Relaxed structures: P21/m HfTe3(001) on P4/nmm InBi(001)

6 cells of HfTe3(001) on 6 of InBi(001), with [1-20] along [100]; the film is strained by +4.6% and −2.4% in the plane and −0.8% along its normal. The learned potential PET-MAD placed the film on the substrate, for up to three pairs of terminations. DFT then relaxed up to 6 Å on each side of the interface, with the rest of the substrate held and the rest of the film rigid, and the same atoms of each slab alone.

The interface (36 Bi, 24 Hf, 36 In and 72 Te atoms), relaxed in r2SCAN+rVV10:
168
Lattice="9.7347 0 0 0 14.602 0 0 0 48" pbc="T T F"
Bi 0.013 2.441 7.251
Bi 4.88 2.441 7.251
Bi 0.013 7.308 7.251
Bi 4.88 7.308 7.251
Bi 0.013 12.176 7.251
Bi 4.88 12.176 7.251
In 0.003 0.005 9.04
In 4.87 0.005 9.04
In 2.447 2.437 9.037
In 7.314 2.437 9.037
In 0.003 4.872 9.04
In 4.87 4.872 9.04
In 2.447 7.305 9.037
In 7.314 7.305 9.037
In 0.003 9.74 9.04
In 4.87 9.74 9.04
In 2.447 12.172 9.037
In 7.314 12.172 9.037
Bi 2.433 0.004 10.922
Bi 7.3 0.004 10.922
Bi 2.433 4.871 10.922
Bi 7.3 4.871 10.922
Bi 2.433 9.739 10.922
Bi 7.3 9.739 10.922
Bi 0 2.434 12.246
Bi 4.867 2.434 12.246
Bi 0 7.301 12.246
Bi 4.867 7.301 12.246
Bi 0 12.168 12.246
Bi 4.867 12.168 12.246
In 0 0 14.144
In 4.867 0 14.144
In 2.434 2.434 14.144
In 7.301 2.434 14.144
In 0 4.867 14.144
In 4.867 4.867 14.144
In 2.434 7.301 14.144
In 7.301 7.301 14.144
In 0 9.735 14.144
In 4.867 9.735 14.144
In 2.434 12.168 14.144
In 7.301 12.168 14.144
Bi 2.434 0 16.041
Bi 7.301 0 16.041
Bi 2.434 4.867 16.041
Bi 7.301 4.867 16.041
Bi 2.434 9.735 16.041
Bi 7.301 9.735 16.041
Bi 0.004 12.155 17.214
Bi 4.878 12.153 17.22
Bi 4.827 2.461 17.311
Bi 9.705 2.46 17.304
Bi 0.02 7.28 17.309
Bi 4.89 7.276 17.322
In 2.439 12.15 19.133
In 7.307 12.146 19.145
In 7.269 2.453 19.241
In 0.054 9.738 19.189
In 4.921 9.734 19.208
In 4.831 14.593 19.181
In 9.697 14.589 19.167
In 2.397 2.458 19.255
In 4.846 4.868 19.286
In 9.717 4.87 19.265
In 2.454 7.291 19.255
In 7.329 7.285 19.258
Bi 2.496 9.78 21.022
Bi 7.382 9.766 21.025
Bi 2.382 14.566 20.992
Bi 7.259 14.565 20.996
Bi 2.397 4.875 21.107
Bi 7.289 4.861 21.101
Te 0.815 3.223 24.14
Te 5.674 3.361 24.145
Te 4.089 12.979 24.118
Te 8.949 13.114 24.139
Te 4.08 5.732 24.233
Te 8.99 5.792 24.193
Te 7.296 8.092 24.228
Te 2.448 8.222 24.221
Te 0.781 10.576 24.212
Te 5.687 10.632 24.2
Te 2.503 0.922 24.307
Te 7.287 0.864 24.309
Hf 3.258 3.34 25.842
Hf 6.525 5.719 25.843
Hf 3.247 10.622 25.829
Hf 6.509 13.021 25.824
Hf 0.021 0.869 25.863
Hf 0.014 8.177 25.854
Te 4.878 0.874 27.01
Te 8.131 3.313 27.007
Te 1.632 5.742 27.008
Te 4.885 8.184 27.01
Te 8.122 10.617 27.008
Te 1.64 13.042 27.007
Te 1.647 2.1 27.982
Te 4.89 4.526 27.978
Te 8.128 6.955 27.982
Te 1.642 9.391 27.979
Te 4.883 11.827 27.966
Te 8.126 14.253 27.977
Hf 6.504 2.091 29.157
Hf 0.015 4.525 29.157
Hf 3.259 6.958 29.157
Hf 6.504 9.392 29.157
Hf 0.015 11.826 29.157
Hf 3.259 14.259 29.157
Te 4.101 2.042 30.811
Te 8.927 2.116 30.766
Te 2.437 4.55 30.766
Te 7.346 4.476 30.811
Te 0.856 6.91 30.811
Te 5.682 6.984 30.766
Te 4.101 9.343 30.811
Te 8.927 9.417 30.766
Te 7.346 11.777 30.811
Te 2.437 11.851 30.766
Te 0.856 14.211 30.811
Te 5.682 14.284 30.766
Te 1.645 2.099 34.147
Te 4.89 4.533 34.147
Te 8.135 6.967 34.147
Te 1.645 9.4 34.147
Te 4.89 11.834 34.147
Te 8.135 14.268 34.147
Te 6.561 2.006 34.212
Te 0.071 4.439 34.212
Te 3.316 6.873 34.212
Te 6.561 9.306 34.212
Te 0.071 11.74 34.212
Te 3.316 14.174 34.212
Hf 8.983 2.034 35.818
Hf 2.493 4.468 35.818
Hf 5.738 6.901 35.818
Hf 8.983 9.335 35.818
Hf 2.493 11.769 35.818
Hf 5.738 14.202 35.818
Te 4.107 2.041 36.989
Te 7.352 4.474 36.989
Te 0.862 6.908 36.989
Te 4.107 9.341 36.989
Te 7.352 11.775 36.989
Te 0.862 14.209 36.989
Te 7.356 0.818 37.971
Te 0.866 3.252 37.971
Te 4.111 5.686 37.971
Te 7.356 8.119 37.971
Te 0.866 10.553 37.971
Te 4.111 12.987 37.971
Hf 2.485 0.826 39.15
Hf 5.73 3.26 39.15
Hf 8.975 5.694 39.15
Hf 2.485 8.127 39.15
Hf 5.73 10.561 39.15
Hf 8.975 12.995 39.15
Te 0.05 0.757 40.784
Te 4.93 0.888 40.778
Te 3.295 3.191 40.784
Te 8.175 3.321 40.778
Te 6.54 5.625 40.784
Te 1.685 5.755 40.778
Te 0.05 8.058 40.784
Te 4.93 8.189 40.778
Te 3.295 10.492 40.784
Te 8.175 10.622 40.778
Te 6.54 12.926 40.784
Te 1.685 13.056 40.778

The strained slab of P21/m HfTe3(001) alone (24 Hf and 72 Te atoms), relaxed in r2SCAN+rVV10:
96
Lattice="9.7347 0 0 0 14.602 0 0 0 30.24" pbc="T T F"
Te 7.297 0.787 6.831
Te 2.463 0.979 6.801
Te 0.808 3.221 6.831
Te 5.709 3.412 6.801
Te 4.053 5.655 6.831
Te 8.953 5.847 6.8
Te 7.297 8.089 6.831
Te 2.463 8.28 6.801
Te 0.807 10.523 6.831
Te 5.707 10.714 6.801
Te 4.052 12.956 6.831
Te 8.952 13.148 6.8
Hf 0.018 0.874 8.468
Hf 3.263 3.308 8.468
Hf 6.509 5.742 8.468
Hf 0.018 8.175 8.468
Hf 3.263 10.609 8.468
Hf 6.508 13.042 8.468
Te 4.883 0.88 9.63
Te 8.128 3.314 9.63
Te 1.638 5.747 9.63
Te 4.883 8.181 9.63
Te 8.127 10.615 9.631
Te 1.638 13.049 9.63
Te 1.642 2.092 10.617
Te 4.888 4.526 10.618
Te 8.132 6.959 10.618
Te 1.642 9.393 10.618
Te 4.887 11.826 10.618
Te 8.132 14.26 10.617
Hf 6.505 2.094 11.791
Hf 0.015 4.528 11.791
Hf 3.26 6.962 11.791
Hf 6.505 9.395 11.791
Hf 0.015 11.829 11.791
Hf 3.26 14.263 11.791
Te 4.102 2.046 13.446
Te 8.927 2.119 13.401
Te 7.347 4.479 13.446
Te 2.437 4.553 13.401
Te 0.857 6.913 13.446
Te 5.682 6.987 13.401
Te 4.102 9.347 13.446
Te 8.927 9.42 13.401
Te 7.347 11.78 13.446
Te 2.437 11.854 13.401
Te 0.857 14.214 13.446
Te 5.682 14.288 13.401
Te 6.562 2.009 16.846
Te 1.646 2.103 16.782
Te 0.072 4.442 16.846
Te 4.891 4.536 16.782
Te 3.317 6.876 16.846
Te 8.136 6.97 16.782
Te 6.562 9.31 16.846
Te 1.646 9.404 16.782
Te 0.072 11.743 16.846
Te 4.891 11.837 16.782
Te 3.317 14.177 16.846
Te 8.136 14.271 16.782
Hf 8.984 2.037 18.453
Hf 2.494 4.471 18.453
Hf 5.739 6.904 18.453
Hf 8.984 9.338 18.453
Hf 2.494 11.772 18.453
Hf 5.739 14.205 18.453
Te 4.108 2.044 19.624
Te 7.353 4.477 19.624
Te 0.863 6.911 19.624
Te 4.108 9.345 19.624
Te 7.353 11.778 19.624
Te 0.863 14.212 19.624
Te 7.356 0.822 20.606
Te 0.867 3.255 20.606
Te 4.112 5.689 20.606
Te 7.356 8.123 20.606
Te 0.867 10.556 20.606
Te 4.112 12.99 20.606
Hf 2.486 0.83 21.785
Hf 5.731 3.263 21.785
Hf 8.975 5.697 21.785
Hf 2.486 8.131 21.785
Hf 5.731 10.564 21.785
Hf 8.975 12.998 21.785
Te 0.051 0.76 23.419
Te 4.93 0.891 23.413
Te 3.296 3.194 23.419
Te 8.175 3.325 23.413
Te 6.541 5.628 23.419
Te 1.685 5.758 23.413
Te 0.051 8.062 23.419
Te 4.93 8.192 23.413
Te 3.296 10.495 23.419
Te 8.175 10.626 23.413
Te 6.541 12.929 23.419
Te 1.685 13.059 23.413
